Relaxed crystal structures

NdV2O6(IO3) (Pbcm), relaxed in r2SCAN:
{"group": "Pbcm", "cell": {"a": 7.03, "b": 14.465, "c": 7.222}, "sites": [["Nd", "4d", 0.1486, 0.0476, 0.25], ["V", "4c", 0.4647, 0.25, 0], ["V", "4d", 0.1803, 0.7715, 0.25], ["I", "4d", 0.297, 0.4445, 0.25], ["O", "4c", 0.7398, 0.25, 0], ["O", "4d", 0.0108, 0.6941, 0.25], ["O", "4d", 0.0829, 0.8751, 0.25], ["O", "4d", 0.4679, 0.7789, 0.25], ["O", "4d", 0.4748, 0.9991, 0.25], ["O", "8e", 0.174, 0.5109, 0.0704], ["O", "8e", 0.3312, 0.1583, 0.0446]]}

ThV2O6(SeO3) (Pbcm), relaxed in r2SCAN:
{"group": "Pbcm", "cell": {"a": 6.873, "b": 14.524, "c": 7.153}, "sites": [["Th", "4d", 0.1455, 0.0458, 0.25], ["V", "4c", 0.4392, 0.25, 0], ["V", "4d", 0.1974, 0.7704, 0.25], ["Se", "4d", 0.3072, 0.4561, 0.25], ["O", "4c", 0.7222, 0.25, 0], ["O", "4d", 0.0272, 0.6905, 0.25], ["O", "4d", 0.101, 0.8745, 0.25], ["O", "4d", 0.4865, 0.7777, 0.25], ["O", "4d", 0.4792, 1.0118, 0.25], ["O", "8e", 0.1744, 0.5105, 0.0749], ["O", "8e", 0.3024, 0.1597, 0.0475]]}

AlNbV2O9 (C2/m), relaxed in r2SCAN:
{"group": "C2/m", "cell": {"a": 11.961, "b": 3.665, "c": 14.207, "beta": 98.59}, "sites": [["Al", "4i", 0.2168, 0, 0.4218], ["Nb", "4i", 0.9167, 0, 0.3926], ["V", "4i", 0.1675, 0, 0.1665], ["V", "4i", 0.8636, 0, 0.1191], ["O", "4i", 0.0249, 0, 0.1334], ["O", "4i", 0.3332, 0, 0.1391], ["O", "4i", 0.7015, 0, 0.1437], ["O", "4i", 0.8474, 0, 0.0057], ["O", "4i", 0.1827, 0, 0.2832], ["O", "4i", 0.9059, 0, 0.2678], ["O", "4i", 0.0709, 0, 0.4385], ["O", "4i", 0.3721, 0, 0.4103], ["O", "4i", 0.7454, 0, 0.4347]]}

MgV2O5(SO4) (P4/nmm), relaxed in r2SCAN:
{"group": "P4/nmm", "origin": 2, "cell": {"a": 6.357, "c": 9.201}, "sites": [["V", "2a", 0.75, 0.25, 0], ["V", "2c", 0.25, 0.25, 0.1603], ["Mg", "2c", 0.25, 0.25, 0.5583], ["S", "2b", 0.75, 0.25, 0.5], ["O", "2c", 0.25, 0.25, 0.3328], ["O", "8i", 0.25, 0.5313, 0.1065], ["O", "8i", 0.25, 0.5619, 0.5941]]}

LiV2ReO9 (P4/n), relaxed in r2SCAN:
{"group": "P4/n", "origin": 2, "cell": {"a": 6.433, "c": 8.879}, "sites": [["Li", "2c", 0.25, 0.25, 0.4015], ["V", "2a", 0.25, 0.75, 0], ["V", "2c", 0.25, 0.25, 0.8419], ["Re", "2b", 0.25, 0.75, 0.5], ["O", "2c", 0.25, 0.25, 0.6648], ["O", "8g", 0.0309, 0.7151, 0.106], ["O", "8g", 0.0461, 0.6732, 0.6133]]}

LiV2ReO9 (P2), relaxed in r2SCAN:
{"group": "P2", "cell": {"a": 6.383, "b": 4.481, "c": 6.561, "beta": 90.63}, "sites": [["V", "1a", 0, 0.337, 0], ["V", "1c", 0.5, 0.012, 0], ["Re", "1b", 0, 0.0298, 0.5], ["Li", "1d", 0.5, 0.752, 0.5], ["O", "1a", 0, 0.6901, 0], ["O", "2e", 0.262, 0.2246, 0.0509], ["O", "2e", 0.9323, 0.2596, 0.295], ["O", "2e", 0.2043, 0.8045, 0.438], ["O", "2e", 0.5484, 0.8072, 0.2012]]}

ZnV2MoO9 (P4/n), relaxed in r2SCAN:
{"group": "P4/n", "origin": 2, "cell": {"a": 6.455, "c": 8.796}, "sites": [["Zn", "2c", 0.25, 0.25, 0.4043], ["V", "2a", 0.25, 0.75, 0], ["V", "2c", 0.25, 0.25, 0.8419], ["Mo", "2b", 0.25, 0.75, 0.5], ["O", "2c", 0.25, 0.25, 0.662], ["O", "8g", 0.0297, 0.716, 0.1053], ["O", "8g", 0.0426, 0.6722, 0.6177]]}

NaV2ReO9 (P4/n), relaxed in r2SCAN:
{"group": "P4/n", "origin": 2, "cell": {"a": 6.498, "c": 9.498}, "sites": [["Na", "2c", 0.25, 0.25, 0.3436], ["V", "2a", 0.25, 0.75, 0], ["V", "2c", 0.25, 0.25, 0.8526], ["Re", "2b", 0.25, 0.75, 0.5], ["O", "2c", 0.25, 0.25, 0.689], ["O", "8g", 0.0316, 0.7225, 0.0989], ["O", "8g", 0.0649, 0.6431, 0.6077]]}

LiV2TcO9 (P4/n), relaxed in r2SCAN:
{"group": "P4/n", "origin": 2, "cell": {"a": 6.421, "c": 8.837}, "sites": [["Li", "2c", 0.25, 0.25, 0.4105], ["V", "2a", 0.25, 0.75, 0], ["V", "2c", 0.25, 0.25, 0.8408], ["Tc", "2b", 0.25, 0.75, 0.5], ["O", "2c", 0.25, 0.25, 0.6628], ["O", "8g", 0.031, 0.7133, 0.1066], ["O", "8g", 0.0473, 0.6735, 0.6127]]}

LiV2ReO9 (P4/n), relaxed in HSE06:
{"group": "P4/n", "origin": 2, "cell": {"a": 6.438, "c": 10.697}, "sites": [["Li", "2c", 0.25, 0.25, 0.3914], ["V", "2a", 0.25, 0.75, 0], ["V", "2c", 0.25, 0.25, 0.8677], ["Re", "2b", 0.25, 0.75, 0.5], ["O", "2c", 0.25, 0.25, 0.7239], ["O", "8g", 0.0326, 0.7435, 0.0891], ["O", "8g", 0.0465, 0.6762, 0.5935]]}

LiV2ReO9 (P3m1), relaxed in r2SCAN:
{"group": "P3m1", "cell": {"a": 5.809, "c": 8.553}, "sites": [["Li", "1a", 0, 0, 0], ["V", "1a", 0, 0, 0.4189], ["V", "1b", "1/3", "2/3", 0.5472], ["Re", "1c", "2/3", "1/3", 0.8502], ["O", "1a", 0, 0, 0.2328], ["O", "1b", "1/3", "2/3", 0.731], ["O", "1c", "2/3", "1/3", 0.6486], ["O", "3d", 0.1664, 0.8336, 0.481], ["O", "3d", 0.8276, 0.1724, 0.9191]]}

LiV2ReO9 (P-3m1), relaxed in r2SCAN:
{"group": "P-3m1", "cell": {"a": 5.855, "c": 13.984}, "sites": [["Li", "2d", "1/3", "2/3", 0.1285], ["V", "2c", 0, 0, 0.3366], ["V", "2d", "1/3", "2/3", 0.4125], ["Re", "2d", "1/3", "2/3", 0.8673], ["O", "2c", 0, 0, 0.2241], ["O", "2d", "1/3", "2/3", 0.5257], ["O", "2d", "1/3", "2/3", 0.9908], ["O", "6i", 0.1664, 0.8336, 0.3754], ["O", "6i", 0.4926, 0.5074, 0.8245]]}
